Relaxed structures from a DFT study of Sn on Si's site next to interstitial C in Si (Fd-3m)

They can include metastable forms, forms that only their symmetry keeps from distorting, and reference structures, such as a clean host or a free molecule. Many lattices were held, and may come from another functional. Learned potentials proposed many of the starting structures, and made any amorphous part.

A supercell with the defect (1 C, 215 Si and 1 Sn atoms), relaxed in r2SCAN:
217
Lattice="16.3327 0 0 0 0 16.3327 0 -16.3327 0" pbc="T T T"
Si 11.864 -15.944 0.307
Si 14.267 -2.011 0.419
Si 8.878 -12.961 0.617
Si 0.661 -15.675 0.673
Si 6.127 -15.656 0.686
Si 3.4 -12.932 0.681
Si 14.287 -12.934 0.682
Si 0.682 -10.206 0.681
Si 6.143 -10.227 0.687
Si 11.572 -10.211 0.686
Si 3.393 -7.477 0.683
Si 8.848 -7.483 0.681
Si 14.292 -7.479 0.681
Si 6.122 -4.766 0.681
Si 0.63 -4.714 0.675
Si 11.592 -4.742 0.674
Si 3.395 -2.043 0.681
Si 8.851 -2.036 0.681
C 13.044 -0.802 0.922
Si 4.763 -14.292 2.041
Si 15.626 -14.314 2.041
Si 2.037 -11.571 2.044
Si 7.526 -11.609 2.034
Si 4.766 -8.85 2.038
Si 10.209 -8.846 2.041
Si 15.668 -8.826 2.039
Si 2.012 -6.095 2.025
Si 7.487 -6.121 2.043
Si 12.928 -6.116 2.04
Si 4.743 -3.418 2.04
Si 10.227 -3.378 2.043
Si 15.554 -3.304 1.986
Si 2.034 -0.679 2.041
Sn 10.432 -14.516 2.055
Si 12.966 -11.539 2.051
Si 7.456 -0.717 2.052
Si 12.755 -0.521 2.616
Si 3.398 -15.653 3.402
Si 0.666 -12.941 3.397
Si 6.13 -12.936 3.4
Si 3.4 -10.205 3.401
Si 8.852 -10.214 3.4
Si 14.317 -10.18 3.405
Si 0.677 -7.458 3.398
Si 6.121 -7.484 3.401
Si 11.569 -7.482 3.401
Si 3.374 -4.761 3.398
Si 8.854 -4.752 3.398
Si 14.269 -4.72 3.385
Si 6.096 -2.068 3.406
Si 0.636 -2.02 3.386
Si 8.759 -15.772 3.518
Si 11.69 -12.846 3.517
Si 14.332 -15.509 3.621
Si 11.415 -2.087 3.627
Si 15.637 -6.091 4.746
Si 2.008 -3.388 4.746
Si 2.039 -14.289 4.762
Si 7.464 -14.294 4.79
Si 4.767 -11.566 4.758
Si 15.657 -11.562 4.768
Si 10.211 -11.548 4.79
Si 7.483 -8.851 4.757
Si 2.04 -8.831 4.753
Si 12.932 -8.839 4.763
Si 4.747 -6.124 4.753
Si 10.206 -6.123 4.762
Si 7.476 -3.409 4.771
Si 12.93 -3.42 4.832
Si 4.756 -0.682 4.763
Si 15.669 -0.68 4.831
Si 12.955 -14.189 4.946
Si 10.101 -0.704 4.949
Si 6.104 -15.657 6.142
Si 3.403 -12.927 6.119
Si 8.848 -12.932 6.131
Si 0.688 -10.197 6.117
Si 6.124 -10.208 6.124
Si 11.572 -10.188 6.141
Si 3.401 -7.485 6.123
Si 8.842 -7.487 6.119
Si 14.29 -7.469 6.113
Si 0.674 -4.758 6.122
Si 6.111 -4.773 6.118
Si 3.384 -2.042 6.112
Si 0.7 -15.638 6.158
Si 11.551 -15.636 6.186
Si 14.337 -12.859 6.235
Si 11.554 -4.786 6.16
Si 8.772 -2.089 6.236
Si 14.285 -2.037 6.168
Si 4.755 -14.287 7.488
Si 10.191 -14.274 7.527
Si 15.681 -14.279 7.529
Si 2.048 -11.559 7.479
Si 7.484 -11.567 7.485
Si 12.928 -11.524 7.532
Si 4.763 -8.846 7.485
Si 10.204 -8.838 7.488
Si 15.654 -8.833 7.471
Si 2.039 -6.123 7.48
Si 7.476 -6.132 7.478
Si 12.931 -6.136 7.5
Si 4.749 -3.404 7.471
Si 10.194 -3.431 7.529
Si 15.658 -3.407 7.502
Si 2.052 -0.68 7.498
Si 7.44 -0.679 7.534
Si 12.924 -0.675 7.52
Si 3.407 -15.65 8.849
Si 6.121 -12.929 8.846
Si 3.404 -10.206 8.848
Si 8.844 -10.205 8.846
Si 0.682 -7.486 8.841
Si 6.122 -7.489 8.848
Si 3.401 -4.766 8.841
Si 8.827 -15.651 8.869
Si 14.297 -15.644 8.864
Si 0.709 -12.914 8.866
Si 11.566 -12.911 8.869
Si 14.3 -10.175 8.859
Si 11.565 -7.492 8.85
Si 8.829 -4.792 8.864
Si 14.29 -4.769 8.852
Si 6.09 -2.052 8.859
Si 0.685 -2.042 8.852
Si 11.56 -2.049 8.864
Si 2.067 -14.282 10.208
Si 7.471 -14.285 10.218
Si 12.931 -14.282 10.213
Si 4.765 -11.567 10.209
Si 10.202 -11.554 10.218
Si 15.665 -11.547 10.202
Si 2.042 -8.845 10.206
Si 7.484 -8.848 10.209
Si 12.931 -8.841 10.206
Si 4.762 -6.125 10.207
Si 10.197 -6.148 10.207
Si 15.655 -6.132 10.204
Si 2.049 -3.405 10.205
Si 7.463 -3.415 10.202
Si 12.931 -3.409 10.211
Si 4.756 -0.68 10.205
Si 10.199 -0.682 10.213
Si 15.658 -0.681 10.21
Si 0.707 -15.65 11.546
Si 11.565 -4.791 11.546
Si 6.105 -15.654 11.563
Si 11.57 -15.654 11.564
Si 3.411 -12.927 11.579
Si 8.84 -12.924 11.567
Si 14.303 -12.912 11.55
Si 0.688 -10.203 11.577
Si 6.125 -10.209 11.57
Si 11.569 -10.19 11.566
Si 3.403 -7.487 11.569
Si 8.843 -7.493 11.577
Si 14.296 -7.505 11.556
Si 0.689 -4.774 11.556
Si 6.118 -4.772 11.577
Si 8.827 -2.055 11.55
Si 3.42 -2.047 11.557
Si 14.295 -2.046 11.565
Si 4.761 -14.292 12.937
Si 10.204 -14.288 12.91
Si 15.683 -14.276 12.882
Si 2.047 -11.567 12.935
Si 7.485 -11.568 12.935
Si 12.941 -11.546 12.904
Si 4.765 -8.848 12.93
Si 10.208 -8.842 12.937
Si 15.656 -8.847 12.935
Si 12.928 -6.161 12.894
Si 2.043 -6.127 12.93
Si 7.484 -6.13 12.935
Si 4.764 -3.406 12.935
Si 10.193 -3.433 12.883
Si 15.665 -3.415 12.906
Si 2.078 -0.678 12.894
Si 7.462 -0.69 12.902
Si 12.933 -0.683 12.917
Si 8.819 -15.656 14.239
Si 14.342 -15.64 14.225
Si 11.571 -12.905 14.24
Si 14.304 -4.823 14.222
Si 0.74 -2.056 14.222
Si 11.556 -2.093 14.225
Si 3.399 -15.653 14.297
Si 0.682 -12.931 14.289
Si 6.122 -12.932 14.292
Si 3.408 -10.208 14.295
Si 8.848 -10.204 14.29
Si 14.292 -10.207 14.295
Si 0.685 -7.486 14.296
Si 6.124 -7.492 14.295
Si 11.569 -7.483 14.297
Si 3.402 -4.769 14.295
Si 8.847 -4.766 14.29
Si 6.124 -2.043 14.295
Si 12.988 -14.234 15.543
Si 12.939 -3.48 15.542
Si 10.155 -0.736 15.542
Si 15.735 -0.687 15.54
Si 7.482 -14.308 15.631
Si 10.225 -11.564 15.63
Si 15.651 -6.123 15.645
Si 2.041 -3.401 15.644
Si 2.029 -14.295 15.662
Si 4.767 -11.572 15.656
Si 15.654 -11.571 15.655
Si 2.046 -8.847 15.652
Si 7.489 -8.849 15.656
Si 12.932 -8.846 15.656
Si 4.765 -6.128 15.652
Si 10.213 -6.111 15.663
Si 7.49 -3.404 15.656
Si 4.763 -0.681 15.656
